Relaxed point defects in Y2SiO5 (C2/c)

Each is one defect in a periodic cell, named by the atoms that it adds and removes. Nearby atoms may have rearranged, and its site needn't be the most stable one. Unless it was free, the lattice is the bulk crystal's, which may come from another functional.

One O vacancy (O59Si12Y24, charge +2), loosely relaxed in r2SCAN:
95
Lattice="-5.5571 0 8.8217 -7.2155 10.1085 -0.0011 -7.2155 -10.1085 -0.0011" pbc="T T T"
Y -7.985 -8.573 0.314
Y -7.976 -1.694 0.303
Y -7.933 4.968 0.332
O -10.419 0.442 0.524
O -3.355 -2.923 0.555
O -3.259 3.814 0.56
O -8.014 -4.008 0.895
O -8.086 9.441 0.862
O -8.002 2.718 0.971
O -6.706 -0.044 1.216
O -6.703 6.729 1.243
Y -10.141 2.527 1.445
O -5.276 -4.53 1.503
Y -10.164 -4.209 1.465
O -12.477 -0.954 1.529
Y -3.024 -0.866 1.464
O -9.948 -1.938 1.59
O -2.71 1.426 1.624
O -5.228 2.362 1.635
O -9.908 4.795 1.554
Si -10.906 -0.599 1.686
Si -3.668 2.763 1.729
Si -10.942 6.064 1.68
Si -6.329 -0.602 2.705
Si -6.296 6.112 2.701
O -7.313 -1.912 2.808
O -14.462 1.486 2.837
O -7.272 4.801 2.815
O -11.95 -4.361 2.871
O -4.776 -1.004 2.881
Y -14.313 -0.931 2.898
O -11.906 2.396 2.854
Y -7.015 -4.142 2.953
Y -6.995 2.585 3.041
O -10.488 0.016 3.146
O -10.475 -6.728 3.175
O -10.58 6.666 3.156
O -9.149 -4.012 3.506
Si -13.351 2.453 3.517
O -9.125 2.769 3.528
O -9.206 9.428 3.484
O -14.005 -2.955 3.848
O -6.767 0.472 3.846
O -13.946 3.915 3.812
Y -9.372 -8.507 4.099
Y -9.286 -1.722 4.076
Y -9.25 5.05 4.118
Y -10.686 -5.02 4.729
Y -10.566 1.745 4.711
Y -10.744 8.424 4.719
O -5.964 -3.755 4.92
O -13.345 -0.545 4.878
O -5.997 2.892 5.103
O -12.992 1.981 5.164
O -10.868 -9.51 5.317
O -10.832 -2.717 5.297
O -10.82 4.033 5.327
O -9.529 -6.776 5.692
O -9.425 -0.008 5.667
O -9.437 6.772 5.653
Y -12.967 -2.552 5.812
O -8.019 -2.398 5.945
Si -13.75 0.63 5.91
Y -5.764 0.784 5.866
O -15.318 0.956 5.909
Y -12.927 4.367 5.903
O -8.007 4.332 6.032
O -12.7 -4.81 6.07
Si -6.461 -2.758 6.109
O -5.496 -1.44 6.073
Si -13.662 -6.144 6.242
Si -9.097 -6.147 7.136
Si -16.277 -2.726 7.12
Si -9.094 0.628 7.131
O -10.002 -4.766 7.197
O -17.288 -1.435 7.237
O -10.108 1.927 7.169
Y -9.796 -2.478 7.324
O -14.723 -2.274 7.269
O -7.541 1.053 7.315
O -14.728 4.259 7.283
O -13.115 0.332 7.357
Y -17.057 0.846 7.37
Y -9.801 4.21 7.38
O -13.249 6.634 7.515
O -13.241 -6.653 7.765
O -11.97 -9.462 7.935
O -11.957 -2.643 7.89
O -11.959 3.939 7.892
O -16.695 -3.817 8.258
O -9.545 -0.42 8.285
O -16.809 2.935 8.308
Y -12.01 -4.813 8.399
Y -12.033 8.423 8.495
Y -11.973 1.731 8.645

One O vacancy (O59Si12Y24, charge +1, atomic moments summing to 0.5 μB), loosely relaxed in r2SCAN:
95
Lattice="-5.5571 0 8.8217 -7.2155 10.1085 -0.0011 -7.2155 -10.1085 -0.0011" pbc="T T T"
Y -7.965 -1.714 0.299
Y -7.934 4.97 0.325
Y -7.913 -8.45 0.361
O -3.266 -2.899 0.543
O -10.442 0.451 0.549
O -3.288 3.822 0.559
O -8.043 -3.957 0.86
O -8.022 2.714 0.945
O -8.064 9.461 0.897
O -6.728 -0.036 1.238
O -6.709 6.723 1.237
Y -2.99 -0.824 1.446
Y -10.17 2.539 1.443
O -5.252 -4.41 1.49
Y -10.168 -4.204 1.456
O -12.482 -0.965 1.549
O -9.95 -1.936 1.593
O -2.684 1.454 1.63
O -5.223 2.338 1.632
O -9.914 4.808 1.556
Si -10.912 -0.604 1.705
Si -3.67 2.767 1.733
Si -10.911 6.113 1.671
Si -6.327 -0.623 2.712
Si -6.303 6.105 2.696
O -7.295 -1.945 2.808
O -7.266 4.78 2.793
O -11.954 -4.351 2.865
Y -7.023 -4.222 2.914
O -4.764 -0.995 2.86
Y -14.316 -0.925 2.922
O -14.463 1.433 2.95
O -11.903 2.397 2.886
Y -7.017 2.54 3.008
O -10.535 6.701 3.148
O -10.497 -6.725 3.183
O -10.49 -0.004 3.169
O -9.151 -4.022 3.493
Si -13.359 2.462 3.528
O -9.137 2.763 3.512
O -9.216 9.441 3.494
O -14.021 -2.975 3.849
O -6.769 0.442 3.863
O -13.948 3.903 3.92
Y -9.366 -8.497 4.109
Y -9.263 -1.74 4.087
Y -9.25 5.056 4.1
Y -10.687 -5.014 4.725
Y -10.568 1.736 4.717
Y -10.758 8.44 4.711
O -5.973 -3.745 4.894
O -13.338 -0.568 4.907
O -6.014 2.891 5.016
O -12.961 1.965 5.197
O -10.874 -9.495 5.327
O -10.825 -2.723 5.298
O -10.814 4.042 5.324
O -9.453 6.784 5.645
O -9.518 -6.762 5.68
O -9.411 -0.006 5.667
Y -12.964 -2.573 5.826
Si -13.739 0.625 5.922
Y -5.776 0.814 5.901
O -15.31 0.952 5.924
Y -12.914 4.39 5.912
O -12.699 -4.822 6.023
O -8.028 -2.415 5.967
O -8.018 4.349 5.969
Si -6.462 -2.758 6.095
O -5.516 -1.423 6.064
Si -13.674 -6.143 6.152
Si -9.092 -6.143 7.129
Si -16.287 -2.722 7.113
Si -9.088 0.624 7.136
O -10.026 -4.787 7.217
O -10.11 1.925 7.165
Y -9.823 -2.506 7.349
O -14.735 -2.264 7.259
O -17.302 -1.438 7.25
O -7.545 1.054 7.338
O -14.728 4.286 7.277
O -13.116 0.324 7.377
Y -17.055 0.837 7.378
Y -9.79 4.207 7.365
O -13.218 6.63 7.492
O -13.276 -6.704 7.638
O -11.96 -9.452 7.945
O -11.964 -2.665 7.886
O -11.945 3.935 7.902
O -16.685 -3.827 8.244
O -9.571 -0.42 8.285
O -16.779 2.921 8.29
Y -12.05 -4.939 8.447
Y -12.058 8.454 8.508
Y -11.97 1.721 8.639

One Y vacancy (O60Si12Y23, charge -3), loosely relaxed in r2SCAN:
95
Lattice="-5.5571 0 8.8217 -7.2155 10.1085 -0.0011 -7.2155 -10.1085 -0.0011" pbc="T T T"
Y -7.884 -8.455 0.333
Y -7.978 -1.742 0.313
Y -7.925 5.024 0.312
O -3.264 3.83 0.352
O -10.466 0.413 0.496
O -3.273 -2.825 0.665
O -8.074 -4.011 0.929
O -7.988 2.704 0.884
O -8.06 9.488 0.867
O -6.696 -6.648 1.24
O -6.74 -0.015 1.266
O -6.78 6.766 1.276
O -2.698 1.502 1.405
Y -10.131 2.473 1.411
Y -10.196 -4.31 1.507
O -5.286 -4.319 1.53
Y -2.961 -0.702 1.499
O -5.197 2.395 1.548
O -9.931 4.825 1.546
O -9.94 -1.958 1.603
O -12.479 -1.026 1.569
Si -3.616 2.817 1.598
Si -10.917 -0.631 1.666
Si -10.936 6.133 1.73
O -14.288 1.383 2.579
Si -6.332 -0.622 2.725
Si -13.468 2.767 2.652
Si -6.348 6.192 2.737
O -11.877 2.47 2.819
O -7.248 4.806 2.816
O -10.451 -6.356 2.856
O -11.99 -4.18 2.906
O -7.299 -1.943 2.853
O -4.778 -1.015 2.859
Y -6.987 2.538 2.939
Y -7.042 -4.241 2.967
Y -14.344 -0.753 2.988
O -10.484 0.007 3.118
O -10.654 6.57 3.268
O -9.186 9.068 3.396
O -9.118 2.732 3.49
O -9.146 -3.973 3.562
O -13.89 3.806 3.834
O -14.065 -2.915 3.913
O -6.779 0.461 3.855
Y -9.305 -1.742 4.122
Y -9.278 5.009 4.071
Y -10.697 -5.093 4.669
Y -10.695 1.738 4.678
Y -10.726 8.466 4.726
O -13.161 -0.465 4.939
O -5.971 2.924 4.932
O -6.133 -3.881 5.031
O -3.716 0.472 5.313
O -10.846 3.998 5.267
O -10.821 -2.733 5.37
O -9.48 0.041 5.632
O -9.657 -6.651 5.806
O -9.551 6.643 5.762
Y -12.945 -2.535 5.859
Y -5.717 0.807 5.856
Y -13.004 4.134 5.853
O -7.999 4.339 5.913
O -12.683 -4.809 5.987
O -8.086 -2.382 6.024
O -5.562 -1.474 6.013
O -12.636 1.902 6.012
Si -13.651 -6.138 6.089
Si -13.582 0.556 6.141
Si -6.527 -2.782 6.166
O -15.121 0.882 6.167
Si -9.084 0.646 7.102
Y -17.025 0.935 7.107
Si -9.128 -6.091 7.216
Si -16.329 -2.749 7.167
O -17.274 -1.42 7.227
O -10.03 1.992 7.175
O -14.751 -2.392 7.267
O -7.519 0.965 7.269
O -14.749 4.342 7.301
Y -9.834 4.312 7.291
Y -9.849 -2.505 7.441
O -10.006 -4.731 7.486
O -13.03 -0.097 7.542
O -13.264 -6.727 7.553
O -13.325 6.763 7.635
O -11.932 -9.456 7.908
O -11.982 -2.747 7.939
O -11.943 4.028 7.896
O -16.77 -3.781 8.348
O -9.618 -0.387 8.25
O -16.745 2.909 8.339
Y -12.07 -5.002 8.522
Y -11.955 1.701 8.514
Y -12.049 8.522 8.528

One Y vacancy (O60Si12Y23, charge -2, atomic moments summing to 0.8 μB), loosely relaxed in r2SCAN:
95
Lattice="-5.5571 0 8.8217 -7.2155 10.1085 -0.0011 -7.2155 -10.1085 -0.0011" pbc="T T T"
Y -7.88 -8.446 0.35
Y -7.972 -1.741 0.315
Y -7.922 5.025 0.294
O -3.266 3.85 0.353
O -10.483 0.423 0.507
O -3.263 -2.818 0.659
O -8.076 -4.014 0.923
O -7.982 2.709 0.882
O -8.053 9.498 0.874
O -6.684 -6.654 1.235
O -6.734 -0.012 1.267
O -6.772 6.758 1.264
O -2.681 1.516 1.39
Y -10.112 2.486 1.444
Y -10.203 -4.296 1.512
O -5.275 -4.323 1.535
Y -2.982 -0.688 1.498
O -5.185 2.382 1.528
O -9.917 4.819 1.54
O -9.952 -1.951 1.602
O -12.494 -1.004 1.575
Si -3.611 2.828 1.593
Si -10.926 -0.627 1.68
Si -10.922 6.125 1.707
O -14.281 1.387 2.582
Si -6.334 -0.629 2.721
Si -13.462 2.773 2.656
Si -6.348 6.197 2.735
O -7.305 -1.944 2.849
O -11.873 2.478 2.828
O -7.234 4.801 2.81
O -10.47 -6.365 2.868
O -11.99 -4.164 2.92
O -4.78 -1.024 2.871
Y -6.965 2.545 2.919
Y -7.047 -4.232 2.96
Y -14.37 -0.746 3.013
O -10.489 0.017 3.124
O -10.605 6.559 3.245
O -9.098 2.72 3.496
O -9.249 9.161 3.462
O -9.147 -3.977 3.563
O -6.773 0.463 3.85
O -13.893 3.817 3.829
O -14.093 -2.912 3.902
Y -9.306 -1.744 4.112
Y -9.244 4.973 4.078
Y -10.696 -5.1 4.677
Y -10.694 1.742 4.69
Y -10.758 8.314 4.695
O -13.181 -0.473 4.942
O -5.978 2.895 4.945
O -6.079 -3.852 5.007
O -3.698 0.449 5.336
O -10.841 3.998 5.255
O -10.814 -2.73 5.37
O -9.479 0.032 5.646
O -9.68 -6.693 5.835
Y -12.99 4.141 5.843
O -9.55 6.62 5.765
Y -12.945 -2.55 5.851
Y -5.867 0.814 5.874
O -7.994 4.328 5.924
O -12.679 -4.821 5.988
O -8.071 -2.375 6.011
O -5.549 -1.444 5.987
O -12.643 1.901 6.006
Si -13.647 -6.145 6.094
Si -6.51 -2.767 6.144
Si -13.589 0.557 6.14
O -15.13 0.9 6.166
Si -9.114 0.642 7.118
Si -9.122 -6.087 7.218
Si -16.33 -2.743 7.16
O -17.282 -1.412 7.192
Y -16.951 0.948 7.23
O -10.036 1.996 7.175
O -14.755 -2.39 7.265
O -7.542 0.96 7.288
O -14.745 4.349 7.277
Y -9.84 4.318 7.282
Y -9.848 -2.508 7.438
O -10.006 -4.732 7.475
O -13.055 -0.091 7.547
O -13.259 -6.753 7.552
O -13.303 6.777 7.61
O -11.929 -9.467 7.807
O -11.984 -2.748 7.936
O -11.943 4.027 7.89
O -16.784 -3.76 8.349
O -9.633 -0.389 8.268
O -16.717 2.918 8.362
Y -12.066 -4.999 8.514
Y -11.959 1.697 8.502
Y -12.036 8.494 8.532

One Si vacancy (O60Si11Y24, charge -4), loosely relaxed in r2SCAN:
95
Lattice="-5.5571 0 8.8217 -7.2155 10.1085 -0.0011 -7.2155 -10.1085 -0.0011" pbc="T T T"
Y -7.899 -1.725 0.343
Y -7.931 4.96 0.299
Y -7.737 -8.315 0.542
O -3.331 3.915 0.529
O -3.302 -2.847 0.573
O -10.502 0.516 0.556
O -8.109 -3.902 0.798
O -8.028 2.715 0.903
O -8.027 9.309 0.862
O -6.648 6.637 1.196
O -7.197 -6.346 1.274
O -6.7 0.046 1.309
Y -10.183 -4.152 1.402
O -2.688 1.5 1.438
O -5.26 -4.366 1.541
O -9.922 -1.912 1.477
O -12.439 -1.049 1.523
Y -2.905 -0.756 1.457
Y -10.293 2.602 1.528
O -5.215 2.401 1.579
O -9.91 4.871 1.576
Si -10.893 -0.6 1.672
Si -3.648 2.796 1.673
Si -10.932 6.167 1.709
Si -6.301 -0.646 2.74
O -14.585 1.276 2.661
Si -6.294 6.1 2.693
O -7.27 -1.959 2.775
O -7.263 4.779 2.824
Y -7.114 -4.773 2.882
O -11.944 -4.378 2.862
O -4.726 -0.977 2.852
Y -14.239 -0.764 2.924
Y -7.048 2.462 2.932
O -11.743 2.413 2.965
O -10.406 -6.71 3.121
O -10.455 -0.115 3.168
O -10.527 6.715 3.187
O -9.185 -4.011 3.436
O -9.146 9.386 3.479
O -9.08 2.748 3.567
O -13.948 -2.933 3.826
O -6.75 0.398 3.915
Y -8.822 -8.121 4.076
Y -9.181 -1.776 4.08
Y -9.284 5.005 4.091
O -7.366 -6.382 4.321
Y -10.749 1.74 4.636
Y -10.682 -5.015 4.691
Y -10.678 8.539 4.7
O -6.046 -3.921 4.901
O -6.025 2.897 4.892
O -13.224 -0.478 5.012
O -10.812 -9.45 5.328
O -10.799 -2.748 5.283
O -10.84 4.067 5.325
O -9.445 6.776 5.625
O -9.505 -0.058 5.715
O -9.704 -6.776 5.826
Y -12.934 -2.561 5.829
Y -13.072 4.109 5.794
O -12.702 -4.815 5.923
Y -5.709 0.854 5.924
O -8.003 -2.44 5.955
O -5.485 -1.488 5.974
O -15.177 1.03 6.012
O -8.002 4.357 5.977
Si -13.65 -6.155 6.057
Si -6.433 -2.84 6.05
O -12.633 1.884 6.087
Si -13.634 0.59 6.165
Si -16.276 -2.721 7.082
Si -9.066 0.624 7.136
Si -9.175 -6.099 7.209
O -14.708 -2.376 7.239
O -17.222 -1.385 7.191
O -10.042 -4.718 7.275
Y -17.053 0.924 7.304
O -7.498 0.943 7.281
O -10.004 1.967 7.266
Y -9.856 4.229 7.326
O -14.8 4.278 7.336
Y -9.813 -2.464 7.351
O -13.16 -6.801 7.461
O -13.249 6.678 7.524
O -13.266 0.003 7.636
O -11.932 -2.678 7.873
O -11.958 3.973 7.916
O -11.908 -9.489 7.962
O -16.777 -3.776 8.217
O -9.571 -0.411 8.302
O -16.904 2.993 8.372
Y -12.101 -5.023 8.527
Y -12.009 1.725 8.531
Y -12.026 8.427 8.491

One Si vacancy (O60Si11Y24, charge -3, atomic moments summing to 0.9 μB), loosely relaxed in r2SCAN:
95
Lattice="-5.5571 0 8.8217 -7.2155 10.1085 -0.0011 -7.2155 -10.1085 -0.0011" pbc="T T T"
Y -7.877 -1.749 0.348
Y -7.946 4.968 0.287
Y -7.776 -8.292 0.46
O -3.339 3.902 0.544
O -3.283 -2.846 0.569
O -10.522 0.53 0.567
O -8.106 -3.927 0.815
O -8.064 2.703 0.907
O -8.002 9.378 0.889
O -6.679 6.658 1.211
O -7.175 -6.379 1.266
O -6.683 0.019 1.295
Y -10.182 -4.153 1.403
O -9.901 -1.899 1.492
O -12.429 -1.066 1.513
Y -2.891 -0.749 1.452
O -2.655 1.51 1.491
Y -10.314 2.598 1.522
O -5.253 -4.362 1.566
O -5.219 2.376 1.592
O -9.924 4.865 1.597
Si -10.889 -0.6 1.677
Si -3.656 2.79 1.696
Si -10.924 6.181 1.712
Si -6.283 -0.657 2.733
O -14.457 1.333 2.674
Si -6.301 6.093 2.694
O -7.237 -1.982 2.78
O -7.275 4.777 2.83
Y -7.135 -4.778 2.877
O -11.95 -4.378 2.854
O -4.697 -0.948 2.86
Y -14.189 -0.814 2.928
Y -7.073 2.465 2.93
O -11.853 2.37 2.982
O -10.425 -6.718 3.148
O -10.474 -0.108 3.177
O -10.491 6.761 3.174
O -9.188 -4.015 3.443
O -9.152 2.742 3.54
O -9.087 9.504 3.483
O -13.942 -2.924 3.825
O -6.758 0.395 3.894
Y -8.876 -8.136 4.104
Y -9.167 -1.775 4.069
Y -9.29 5.024 4.103
O -7.392 -6.432 4.296
Y -10.69 -5.012 4.695
Y -10.75 1.7 4.686
Y -10.638 8.572 4.696
O -6.066 -3.952 4.891
O -6.054 2.883 4.894
O -13.238 -0.489 5.005
O -10.792 -9.425 5.309
O -10.793 -2.738 5.281
O -10.854 4.05 5.311
O -9.444 6.797 5.625
O -9.473 -0.038 5.706
O -9.699 -6.794 5.822
Y -13.094 4.076 5.791
O -12.711 -4.819 5.906
Y -12.929 -2.569 5.851
O -7.99 -2.425 5.942
O -5.458 -1.5 5.938
Y -5.703 0.836 5.89
Si -13.668 -6.152 6.048
Si -6.423 -2.844 6.027
O -15.186 1.026 6.017
O -8.021 4.355 5.97
O -12.637 1.863 6.088
Si -13.645 0.575 6.166
Si -16.276 -2.716 7.09
Si -9.045 0.635 7.135
Si -9.175 -6.101 7.202
O -17.22 -1.375 7.197
O -10.046 -4.724 7.256
Y -9.798 -2.472 7.349
O -14.707 -2.384 7.253
Y -17.055 0.928 7.313
O -7.478 0.977 7.291
O -10.008 1.962 7.261
Y -9.872 4.226 7.334
O -14.803 4.279 7.331
O -13.178 -6.785 7.459
O -13.25 6.7 7.516
O -13.27 -0.014 7.633
O -11.916 -9.474 7.937
O -11.918 -2.689 7.875
O -11.97 3.967 7.922
O -16.789 -3.774 8.22
O -9.528 -0.411 8.297
O -16.911 3.001 8.373
Y -12.09 -5.023 8.537
Y -12.024 1.719 8.535
Y -12.033 8.442 8.481

One interstitial O atom (O61Si12Y24, charge -2), loosely relaxed in r2SCAN:
97
Lattice="-5.5571 0 8.8217 -7.2155 10.1085 -0.0011 -7.2155 -10.1085 -0.0011" pbc="T T T"
Y -7.919 -8.467 0.302
Y -7.964 -1.729 0.296
Y -7.812 5.102 0.364
O -3.308 -2.911 0.569
O -10.423 0.458 0.576
O -3.293 3.83 0.599
O -8.047 9.591 0.836
O -8.11 -3.983 0.891
O -7.995 2.75 0.919
O -5.584 6.235 0.919
O -6.703 -6.754 1.249
O -6.728 -0.041 1.228
Y -10.453 -4.152 1.435
Y -2.902 -0.856 1.424
Y -10.121 2.563 1.435
O -5.295 -4.381 1.536
O -2.706 1.42 1.539
O -9.963 -1.923 1.606
O -12.466 -0.929 1.601
O -5.24 2.326 1.575
O -9.939 4.822 1.584
Si -10.898 -0.582 1.735
Si -3.677 2.727 1.726
Si -10.951 6.116 1.702
O -7.553 7.185 1.708
Si -6.243 6.226 2.513
Si -6.303 -0.593 2.701
Si -13.509 2.745 2.708
O -7.232 4.857 2.714
O -4.734 -0.961 2.822
O -14.475 1.425 2.837
O -11.931 2.395 2.839
Y -7.119 -4.226 2.928
O -7.268 -1.922 2.867
Y -14.32 -0.954 2.955
Y -6.98 2.627 2.982
O -11.957 -4.492 3.071
O -10.488 -6.849 3.209
O -10.463 0.013 3.185
O -10.612 6.7 3.183
O -9.203 -4.009 3.505
O -9.133 2.761 3.494
O -9.203 9.486 3.497
O -6.715 0.508 3.832
O -13.952 3.822 3.849
O -13.668 -2.9 3.861
Y -9.222 5.077 4.03
Y -9.224 -8.476 4.128
Y -9.264 -1.737 4.115
Y -10.713 -5.04 4.737
Y -10.688 1.761 4.699
Y -10.746 8.464 4.679
O -13.226 -0.442 4.948
O -6.083 -3.848 4.956
O -5.931 2.936 4.996
O -10.785 -9.488 5.335
O -10.79 4.079 5.293
O -10.765 -2.721 5.361
O -9.3 6.9 5.487
O -9.461 0.036 5.622
O -9.405 -6.716 5.661
Y -12.889 -2.505 5.832
O -5.509 -1.437 5.898
Y -5.7 0.822 5.872
O -12.696 1.957 5.93
Y -12.942 4.214 5.869
O -8.017 4.327 5.863
O -8.028 -2.37 5.996
O -15.224 0.978 5.988
Si -13.673 -6.114 6.118
O -12.709 -4.787 6.096
Si -6.462 -2.752 6.096
Si -13.649 0.623 6.095
Si -16.174 -2.721 7.005
Si -9.046 -6.145 7.146
Si -9.061 0.599 7.096
O -14.675 -2.147 7.178
O -7.504 0.993 7.234
O -10.041 1.916 7.225
O -10.05 -4.846 7.287
O -17.297 -1.546 7.29
O -14.704 4.37 7.331
Y -9.811 -2.573 7.395
Y -17.022 0.751 7.395
Y -9.775 4.169 7.357
O -13.355 -6.712 7.599
O -13.208 0.071 7.566
O -13.236 6.752 7.551
O -11.915 -9.447 7.898
O -11.923 3.976 7.878
O -16.337 -3.95 8.021
O -11.937 -2.714 7.95
O -9.495 -0.476 8.237
O -16.695 2.852 8.253
Y -12.119 -4.992 8.519
Y -12.026 1.732 8.53
Y -12.047 8.297 8.72

One interstitial O atom (O61Si12Y24, charge -1, atomic moments summing to 0.9 μB), loosely relaxed in r2SCAN:
97
Lattice="-5.5571 0 8.8217 -7.2155 10.1085 -0.0011 -7.2155 -10.1085 -0.0011" pbc="T T T"
Y -7.927 -8.45 0.301
Y -7.934 -1.721 0.291
Y -7.859 5.051 0.324
O -3.271 -2.896 0.569
O -10.453 0.454 0.572
O -3.273 3.838 0.586
O -8.073 -4.002 0.905
O -8.012 2.733 0.911
O -5.845 6.205 0.902
O -8.058 9.591 0.858
O -6.696 -6.752 1.245
O -6.707 -0.028 1.234
Y -2.935 -0.824 1.434
Y -10.143 2.555 1.433
O -5.26 -4.37 1.536
Y -10.267 -4.179 1.462
O -9.932 -1.929 1.589
O -12.468 -1.01 1.556
O -2.704 1.444 1.57
O -5.241 2.352 1.562
O -9.921 4.821 1.579
O -7.478 7.143 1.622
Si -10.908 -0.612 1.715
Si -3.682 2.752 1.723
Si -10.915 6.127 1.7
Si -6.251 6.173 2.605
Si -6.298 -0.599 2.706
Si -13.505 2.752 2.707
O -7.263 -1.926 2.848
O -4.731 -0.968 2.848
O -14.47 1.43 2.837
O -11.932 2.393 2.843
O -7.237 4.834 2.766
Y -7.05 -4.211 2.945
O -11.914 -4.39 3.008
Y -14.285 -0.905 2.953
Y -7.001 2.584 2.968
O -10.494 -6.794 3.196
O -10.507 -0.022 3.178
O -10.554 6.709 3.178
O -9.158 -4.012 3.509
O -9.142 2.744 3.489
O -9.179 9.464 3.494
O -6.729 0.485 3.845
O -13.949 3.827 3.849
O -13.774 -2.916 3.881
Y -9.235 -8.469 4.115
Y -9.259 -1.726 4.112
Y -9.234 5.05 4.068
Y -10.697 -5.021 4.736
Y -10.694 1.743 4.695
Y -10.722 8.458 4.696
O -13.227 -0.452 4.947
O -6.033 -3.829 4.962
O -5.96 2.932 4.976
O -10.793 -9.476 5.324
O -10.794 4.049 5.298
O -10.768 -2.721 5.352
O -9.458 0.035 5.625
O -9.373 6.834 5.566
O -9.426 -6.72 5.653
Y -12.897 -2.516 5.844
Y -5.711 0.837 5.863
O -12.695 1.944 5.944
Y -12.937 4.207 5.861
O -8.009 4.346 5.906
O -8.019 -2.371 5.974
O -5.49 -1.432 5.965
O -15.226 0.978 5.972
Si -13.663 -6.116 6.113
O -12.688 -4.795 6.064
Si -6.455 -2.752 6.105
Si -13.655 0.615 6.094
Si -9.051 -6.14 7.13
Si -16.212 -2.734 7.056
Si -9.062 0.611 7.097
O -14.683 -2.238 7.212
O -7.503 1 7.245
O -10.039 1.928 7.224
O -10.039 -4.828 7.26
O -17.28 -1.497 7.272
O -14.708 4.36 7.299
Y -9.795 -2.554 7.39
Y -17.01 0.788 7.379
Y -9.781 4.188 7.357
O -13.308 -6.718 7.586
O -13.224 0.045 7.563
O -13.26 6.76 7.568
O -11.919 -9.463 7.903
O -11.922 -2.721 7.942
O -11.923 3.971 7.871
O -16.475 -3.9 8.138
O -9.503 -0.46 8.241
O -16.715 2.878 8.252
Y -12.075 -5 8.516
Y -12.031 1.732 8.518
Y -12.085 8.441 8.579

One interstitial Y atom (O60Si12Y25, charge +3), loosely relaxed in r2SCAN:
97
Lattice="-5.5571 0 8.8217 -7.2155 10.1085 -0.0011 -7.2155 -10.1085 -0.0011" pbc="T T T"
Y -7.924 -1.831 0.216
Y -7.843 -8.511 0.283
Y -7.91 4.93 0.3
O -10.299 -6.237 0.562
O -3.366 -2.851 0.584
O -10.518 0.757 0.81
O -7.99 -4.033 0.929
O -8.024 9.417 0.896
O -7.696 2.692 1.107
O -6.792 -0.1 1.178
O -5.035 2.2 1.206
O -6.675 6.685 1.2
O -6.373 -6.964 1.268
Y -10.172 -4.158 1.41
O -9.946 -1.827 1.426
Y -2.937 -0.801 1.422
Y -11.151 3.061 1.451
O -9.872 4.87 1.538
O -5.164 -4.614 1.574
O -12.505 -0.925 1.552
O -2.54 1.436 1.556
Si -3.543 2.693 1.557
Si -10.963 -0.565 1.725
Si -10.89 6.155 1.713
Y -8.622 1.12 2.17
Si -6.267 -0.568 2.668
Si -6.312 6.153 2.681
O -12.013 -4.54 2.816
Si -13.679 2.68 2.849
O -4.723 -0.907 2.855
O -14.669 1.415 2.866
Y -6.089 3.009 2.949
O -7.301 4.846 2.859
Y -7.035 -4.171 2.978
O -7.266 -1.846 2.951
Y -14.297 -0.819 2.978
O -10.868 -6.951 3.136
O -10.427 -0.099 3.213
O -12.177 2.217 3.193
O -10.554 6.688 3.198
O -9.505 2.698 3.27
O -9.206 -4.028 3.459
O -9.206 9.419 3.499
O -6.739 0.742 3.584
O -6.929 -6.246 3.838
O -13.885 -2.872 3.816
Y -9.381 -8.508 4.114
Y -9.285 4.943 4.089
Y -9.284 -1.826 4.173
Y -10.737 -5.009 4.734
Y -10.715 8.4 4.72
Y -10.772 1.688 4.822
O -6.014 -3.877 4.955
O -13.268 -0.455 4.996
O -5.858 2.897 5.113
O -10.85 -2.769 5.308
O -10.831 3.972 5.315
O -10.842 -9.528 5.351
O -9.453 -6.669 5.527
O -9.343 -0.001 5.602
O -9.478 6.689 5.652
Y -12.972 -2.549 5.833
Y -5.754 0.746 5.839
O -15.311 0.999 5.938
Y -12.966 4.169 5.861
O -8.028 4.238 5.904
O -12.735 -4.808 6.038
O -8.043 -2.469 5.957
O -5.525 -1.489 5.969
Si -6.474 -2.824 6.107
Si -13.76 0.6 6.132
O -12.751 1.903 6.07
Si -13.681 -6.148 6.191
Si -9.089 -6.139 7.023
Si -16.298 -2.814 7.11
Si -9.019 0.604 7.085
O -10.011 1.917 7.131
O -10.018 -4.788 7.166
O -14.725 -2.473 7.257
O -17.244 -1.477 7.255
O -7.467 0.989 7.287
O -14.737 4.221 7.311
Y -9.8 4.18 7.346
Y -9.804 -2.533 7.372
Y -17.03 0.762 7.381
O -13.437 0.01 7.623
O -13.299 6.68 7.566
O -13.326 -6.669 7.692
O -11.94 -9.532 7.868
O -11.921 -2.777 7.898
O -11.93 3.963 7.885
O -16.938 2.926 8.108
O -9.532 -0.434 8.229
O -16.761 -3.868 8.26
Y -11.981 1.679 8.382
Y -12.023 -5.02 8.468
Y -12.064 8.397 8.499
